Relaxed crystal structures

Sr2YCoO5 (P4/mmm), relaxed in r2SCAN+U:
{"group": "P4/mmm", "cell": {"a": 3.661, "c": 9.128}, "sites": [["Sr", "2g", 0, 0, 0.2957], ["Y", "1c", 0.5, 0.5, 0], ["Co", "1d", 0.5, 0.5, 0.5], ["O", "1a", 0, 0, 0], ["O", "2e", 0, 0.5, 0.5], ["O", "2h", 0.5, 0.5, 0.2358]]}

Sr2YCoO5 (Pbcm), relaxed in r2SCAN+U:
{"group": "Pbcm", "cell": {"a": 6.705, "b": 6.665, "c": 11.202}, "sites": [["Sr", "4c", 0.2333, 0.25, 0], ["Sr", "4d", 0.424, 0.9138, 0.25], ["Y", "4d", 0.0723, 0.5606, 0.25], ["Co", "4c", 0.7538, 0.25, 0], ["O", "4d", 0.2271, 0.2389, 0.25], ["O", "8e", 0.9092, 0.3888, 0.1115], ["O", "8e", 0.6365, 0.0874, 0.1096]]}

Sr2YCoO5 (Pnma), relaxed in r2SCAN+U:
{"group": "Pnma", "cell": {"a": 11.835, "b": 5.744, "c": 7.232}, "sites": [["Sr", "4c", 0.9028, 0.25, 0.913], ["Sr", "4c", 0.3006, 0.25, 0.1053], ["Y", "4c", 0.079, 0.25, 0.3743], ["Co", "4c", 0.6519, 0.25, 0.7076], ["O", "8d", 0.447, -0.0341, 0.1742], ["O", "8d", 0.2296, 0.5168, 0.3331], ["O", "4c", 0.0887, 0.25, 0.058]]}

Sr2YCoO5 (P21/c), relaxed in r2SCAN+U:
{"group": "P2_1/n", "cell": {"a": 12.304, "b": 5.912, "c": 7.374, "beta": 85.53}, "sites": [["Sr", "4e", 0.3075, 0.7344, 0.5391], ["Sr", "4e", 0.3805, 0.7273, 0.0214], ["Y", "4e", 0.3797, 0.2549, 0.2895], ["Co", "4e", 0.5712, 0.7859, 0.2711], ["O", "4e", 0.2717, 0.965, 0.2573], ["O", "4e", 0.4551, 0.6014, 0.317], ["O", "4e", 0.5484, 0.0983, 0.2798], ["O", "4e", 0.3065, 0.2673, 0.5969], ["O", "4e", 0.4, 0.2813, 0.9817]]}

Sr2YCoO5 (Pnma), relaxed in r2SCAN+U:
{"group": "Pnma", "cell": {"a": 6.023, "b": 15.289, "c": 5.982}, "sites": [["Sr", "8d", 0.4559, 0.1245, -0.0108], ["Y", "4a", 0, 0, 0], ["Co", "4c", 0.9886, 0.25, 0.9583], ["O", "8d", 0.3019, 0.9749, 0.1976], ["O", "8d", 0.0317, 0.1471, 0.0965], ["O", "4c", 0.7123, 0.25, 0.7852]]}

Sr2YCoO5 (P21), relaxed in r2SCAN+U:
{"group": "P2_1", "cell": {"a": 6.712, "b": 6.739, "c": 11.221, "beta": 90.21}, "sites": [["Sr", "2a", 0.0696, 0, 0.0001], ["Sr", "2a", 0.0717, 0.3263, 0.4979], ["Sr", "2a", 0.2537, 0.6517, 0.2546], ["Sr", "2a", 0.262, 0.6654, 0.7463], ["Y", "2a", 0.4302, 0.9601, 0.4912], ["Y", "2a", 0.4395, 0.3677, 0.0032], ["Co", "2a", 0.2488, 0.16, 0.2499], ["Co", "2a", 0.265, 0.1637, 0.7507], ["O", "2a", 0.0806, 0.3226, 0.166], ["O", "2a", 0.1112, 0.987, 0.3445], ["O", "2a", 0.163, 0.0211, 0.6239], ["O", "2a", 0.1669, 0.3151, 0.875], ["O", "2a", 0.2757, 0.6463, 0.4877], ["O", "2a", 0.2766, 0.6769, 0.0287], ["O", "2a", 0.3988, 0.2669, 0.3774], ["O", "2a", 0.3998, 0.0783, 0.1184], ["O", "2a", 0.4039, 0.9794, 0.8398], ["O", "2a", 0.4216, 0.3391, 0.6651]]}

Sr2YCoO5 (P-1), relaxed in r2SCAN+U:
{"group": "P-1", "cell": {"a": 6.765, "b": 9.537, "c": 12.713, "alpha": 68.43, "beta": 109.6, "gamma": 89.84}, "sites": [["Sr", "2i", 0.7447, 0.074, 0.4948], ["Sr", "2i", 0.9045, 0.2604, 0.2131], ["Sr", "2i", 0.4135, 0.7862, 0.0548], ["Sr", "2i", 0.0804, 0.3468, 0.9419], ["Sr", "2i", 0.3578, 0.6392, 0.372], ["Sr", "2i", 0.1291, 0.5186, 0.6243], ["Y", "2i", 0.5986, 0.9685, 0.7886], ["Y", "2i", 0.8866, 0.9007, 0.2029], ["Y", "2i", 0.6024, 0.6039, 0.7924], ["Co", "1a", 0, 0, 0], ["Co", "1e", 0.5, 0.5, 0], ["Co", "2i", 0.7788, 0.8047, 0.4014], ["Co", "2i", 0.6984, 0.7107, 0.5893], ["O", "2i", 1.0058, 0.1126, 0.1035], ["O", "2i", 0.1507, 0.8291, 0.1539], ["O", "2i", 0.726, 0.9316, 0.0053], ["O", "2i", 0.7809, 0.0189, 0.3041], ["O", "2i", 0.0309, 0.7309, 0.3858], ["O", "2i", 0.6041, 0.8028, 0.2462], ["O", "2i", 0.6724, 0.8319, 0.6872], ["O", "2i", 0.8663, 0.5431, 0.7407], ["O", "2i", 0.4469, 0.6248, 0.6046], ["O", "2i", 0.5223, 0.7188, 0.902], ["O", "2i", 0.7675, 0.439, 0.9861], ["O", "2i", 0.3464, 0.4799, 0.8456], ["O", "2i", 0.7427, 0.6053, 0.4962], ["O", "2i", 0.5329, 0.8666, 0.4266], ["O", "2i", 0.9398, 0.8032, 0.5597]]}

Sr2YCoO5 (Cc), relaxed in r2SCAN+U:
{"group": "Cc", "cell": {"a": 23.726, "b": 9.587, "c": 6.666, "beta": 110.6}, "sites": [["Sr", "4a", 0.25, 0.5613, 0.75], ["Sr", "4a", 0.105, 0.6131, 0.9022], ["Sr", "4a", 0.3932, 0.6152, 0.5972], ["Sr", "4a", 0.0273, 0.0649, 0.4173], ["Sr", "4a", 0.4721, 0.0665, 0.0826], ["Sr", "4a", 0.3162, 0.0769, 0.1314], ["Y", "4a", 0.1865, 0.0766, 0.3669], ["Y", "4a", 0.1023, 0.245, 0.8948], ["Y", "4a", 0.3953, 0.2502, 0.6023], ["Co", "4a", 0.0002, 0.2496, 0.004], ["Co", "4a", 0.2025, 0.2409, 0.793], ["Co", "4a", 0.2943, 0.2463, 0.701], ["O", "4a", 0.0489, 0.412, 0.9882], ["O", "4a", 0.4513, 0.4144, 0.5176], ["O", "4a", 0.0824, 0.1513, 0.167], ["O", "4a", 0.4246, 0.1544, 0.3496], ["O", "4a", 0.0074, 0.1825, 0.7326], ["O", "4a", 0.4922, 0.1856, 0.7719], ["O", "4a", 0.16, 0.4081, 0.8297], ["O", "4a", 0.3362, 0.4142, 0.6678], ["O", "4a", 0.1925, 0.146, 0.0431], ["O", "4a", 0.301, 0.168, 0.4477], ["O", "4a", 0.1301, 0.1433, 0.6279], ["O", "4a", 0.3708, 0.1594, 0.8687], ["O", "4a", 0.2466, 0.0889, 0.7398], ["O", "4a", 0.2138, 0.311, 0.536], ["O", "4a", 0.2799, 0.3205, 0.9491]]}

Sr2YCoO5 (P1), relaxed in r2SCAN+U:
{"group": "P1", "cell": {"a": 6.726, "b": 9.552, "c": 12.767, "alpha": 68.16, "beta": 109.37, "gamma": 90.13}, "sites": [["Sr", "1a", 0.7447, 0.074, 0.4948], ["Sr", "1a", 0.2472, 0.9417, 0.4978], ["Sr", "1a", 0.9031, 0.265, 0.2111], ["Sr", "1a", 0.0965, 0.7446, 0.786], ["Sr", "1a", 0.4145, 0.7923, 0.0556], ["Sr", "1a", 0.5815, 0.2182, 0.9443], ["Sr", "1a", 0.0792, 0.3505, 0.9417], ["Sr", "1a", 0.9168, 0.6597, 0.0552], ["Sr", "1a", 0.6425, 0.3618, 0.6322], ["Sr", "1a", 0.1281, 0.5206, 0.6257], ["Sr", "1a", 0.8683, 0.494, 0.3699], ["Sr", "1a", 0.3982, 0.0372, 0.2085], ["Y", "1a", 0.3677, 0.645, 0.3811], ["Y", "1a", 0.5948, 0.9738, 0.7862], ["Y", "1a", 0.891, 0.9006, 0.2028], ["Y", "1a", 0.1075, 0.1034, 0.7925], ["Y", "1a", 0.5991, 0.6113, 0.7894], ["Y", "1a", 0.3952, 0.4083, 0.2053], ["Co", "1a", -0.0056, 0.0039, -0.0034], ["Co", "1a", 0.499, 0.5076, -0.0024], ["Co", "1a", 0.7917, 0.802, 0.4044], ["Co", "1a", 0.2178, 0.2067, 0.5947], ["Co", "1a", 0.7002, 0.7133, 0.5893], ["Co", "1a", 0.2983, 0.3073, 0.4078], ["O", "1a", 0.9819, 0.1198, 0.0944], ["O", "1a", 0.9905, 0.8906, 0.8942], ["O", "1a", 0.156, 0.8226, 0.1604], ["O", "1a", 0.8419, 0.1708, 0.8439], ["O", "1a", 0.7226, 0.9335, 0.0052], ["O", "1a", 0.2647, 0.0762, 0.9834], ["O", "1a", 0.8215, 0.0107, 0.3161], ["O", "1a", 0.2116, 0.9923, 0.6871], ["O", "1a", 0.0563, 0.7301, 0.3879], ["O", "1a", 0.9634, 0.2765, 0.6104], ["O", "1a", 0.6242, 0.7823, 0.2561], ["O", "1a", 0.3907, 0.2051, 0.7503], ["O", "1a", 0.6694, 0.8398, 0.6815], ["O", "1a", 0.338, 0.1845, 0.3216], ["O", "1a", 0.8658, 0.5465, 0.7414], ["O", "1a", 0.1282, 0.4704, 0.2579], ["O", "1a", 0.4478, 0.6268, 0.5998], ["O", "1a", 0.5328, 0.4156, 0.3875], ["O", "1a", 0.5174, 0.7325, 0.8942], ["O", "1a", 0.482, 0.297, 0.0939], ["O", "1a", 0.7667, 0.4493, 0.9819], ["O", "1a", 0.2301, 0.5674, 0.0122], ["O", "1a", 0.3439, 0.4871, 0.843], ["O", "1a", 0.6528, 0.5281, 0.1503], ["O", "1a", 0.7367, 0.6059, 0.4968], ["O", "1a", 0.2564, 0.4147, 0.4995], ["O", "1a", 0.5376, 0.8584, 0.4286], ["O", "1a", 0.468, 0.1478, 0.5703], ["O", "1a", 0.9453, 0.8036, 0.5608], ["O", "1a", 0.0568, 0.2102, 0.4376]]}

Sr2YCoO5 (P21), relaxed in r2SCAN+U:
{"group": "P2_1", "cell": {"a": 5.266, "b": 5.241, "c": 8.69, "beta": 88.84}, "sites": [["Sr", "2a", 0.238, 0, 0.7933], ["Sr", "2a", 0.7518, -0.0044, 0.5003], ["Y", "2a", 0.2821, 0.0119, 0.1927], ["Co", "2a", 0.7531, 0.0001, 0.0003], ["O", "2a", 0.9575, 0.2947, -0.0262], ["O", "2a", 0.531, 0.7191, 1.0138], ["O", "2a", 0.7264, 0.0182, 0.2259], ["O", "2a", 0.7548, 0.9551, 0.7756], ["O", "2a", 0.2505, -0.0123, 0.4617]]}

Sr2YGaO5 (P21/c), relaxed in r2SCAN+U:
{"group": "P2_1/n", "cell": {"a": 12.351, "b": 5.896, "c": 7.434, "beta": 87.13}, "sites": [["Sr", "4e", 0.3154, 0.739, 0.529], ["Sr", "4e", 0.3762, 0.7359, 0.0228], ["Y", "4e", 0.381, 0.2629, 0.2848], ["Ga", "4e", 0.5765, 0.7814, 0.2629], ["O", "4e", 0.2718, 0.9725, 0.2566], ["O", "4e", 0.456, 0.6072, 0.3116], ["O", "4e", 0.5457, 0.0903, 0.2719], ["O", "4e", 0.3113, 0.2809, 0.5898], ["O", "4e", 0.3906, 0.2887, 0.9783]]}

Sr2YGaO5 (Cc), relaxed in r2SCAN+U:
{"group": "Cc", "cell": {"a": 24.284, "b": 9.697, "c": 6.724, "beta": 110.65}, "sites": [["Sr", "4a", 0.25, 0.5705, 0.75], ["Sr", "4a", 0.1044, 0.6123, 0.9029], ["Sr", "4a", 0.3928, 0.614, 0.5971], ["Sr", "4a", 0.0278, 0.0662, 0.4237], ["Sr", "4a", 0.4705, 0.068, 0.0794], ["Sr", "4a", 0.316, 0.0734, 0.131], ["Y", "4a", 0.1826, 0.0733, 0.3622], ["Y", "4a", 0.1014, 0.2441, 0.9018], ["Y", "4a", 0.3956, 0.2517, 0.6045], ["Ga", "4a", -0.0026, 0.253, 0.0004], ["Ga", "4a", 0.2014, 0.2446, 0.7956], ["Ga", "4a", 0.2936, 0.2498, 0.6943], ["O", "4a", 0.0486, 0.4121, 0.9899], ["O", "4a", 0.4511, 0.416, 0.5208], ["O", "4a", 0.0857, 0.1471, 0.1771], ["O", "4a", 0.4217, 0.1511, 0.348], ["O", "4a", 0.008, 0.1809, 0.7368], ["O", "4a", 0.4914, 0.186, 0.7771], ["O", "4a", 0.1574, 0.4073, 0.8297], ["O", "4a", 0.3379, 0.4185, 0.6713], ["O", "4a", 0.19, 0.148, 0.0513], ["O", "4a", 0.3046, 0.1739, 0.4436], ["O", "4a", 0.1279, 0.1434, 0.6358], ["O", "4a", 0.3715, 0.1595, 0.8689], ["O", "4a", 0.2451, 0.0843, 0.7389], ["O", "4a", 0.2109, 0.3096, 0.5162], ["O", "4a", 0.279, 0.3227, 0.949]]}

Sr2YCoO5 (P-1), relaxed in r2SCAN+U:
{"group": "P-1", "cell": {"a": 6.672, "b": 9.584, "c": 12.772, "alpha": 68.24, "beta": 108.83, "gamma": 89.55}, "sites": [["Sr", "2i", 0.7468, 0.0612, 0.4982], ["Sr", "2i", 0.9017, 0.2567, 0.2111], ["Sr", "2i", 0.4172, 0.789, 0.0552], ["Sr", "2i", 0.0827, 0.3425, 0.9444], ["Sr", "2i", 0.3693, 0.6404, 0.3687], ["Sr", "2i", 0.5982, 0.972, 0.7884], ["Y", "2i", 0.1306, 0.52, 0.6247], ["Y", "2i", 0.8982, 0.8917, 0.2074], ["Y", "2i", 0.6068, 0.6021, 0.794], ["Co", "1a", 0, 0, 0], ["Co", "1e", 0.5, 0.5, 0], ["Co", "2i", 0.7966, 0.7882, 0.4077], ["Co", "2i", 0.7046, 0.6989, 0.5917], ["O", "2i", 0.9864, 0.1133, 0.0989], ["O", "2i", 0.1555, 0.8258, 0.153], ["O", "2i", 0.7302, 0.9267, 0.0157], ["O", "2i", 0.839, -0.0029, 0.3261], ["O", "2i", 0.0345, 0.6983, 0.392], ["O", "2i", 0.6306, 0.7744, 0.2577], ["O", "2i", 0.6753, 0.8231, 0.6775], ["O", "2i", 0.875, 0.533, 0.7393], ["O", "2i", 0.4382, 0.6144, 0.6097], ["O", "2i", 0.5158, 0.712, 0.9031], ["O", "2i", 0.7696, 0.4408, 0.9852], ["O", "2i", 0.3408, 0.4831, 0.8393], ["O", "2i", 0.761, 0.589, 0.4992], ["O", "2i", 0.5505, 0.8544, 0.4366], ["O", "2i", 0.963, 0.7745, 0.5685]]}

Sr2YCoO5 (C2/m), relaxed in r2SCAN+U:
{"group": "C2/m", "cell": {"a": 12.995, "b": 3.744, "c": 11.088, "beta": 119.07}, "sites": [["Sr", "4i", 0.1101, 0, 0.4573], ["Sr", "4i", 0.3429, 0, 0.8104], ["Y", "4i", 0.1125, 0, 0.8929], ["Co", "4i", 0.377, 0, 0.3086], ["O", "2a", 0, 0, 0], ["O", "2d", 0, 0.5, 0.5], ["O", "4i", 0.1189, 0, 0.6953], ["O", "4i", 0.2552, 0, 0.364], ["O", "4i", 0.264, 0, 0.1092], ["O", "4i", 0.4937, 0, 0.2382]]}
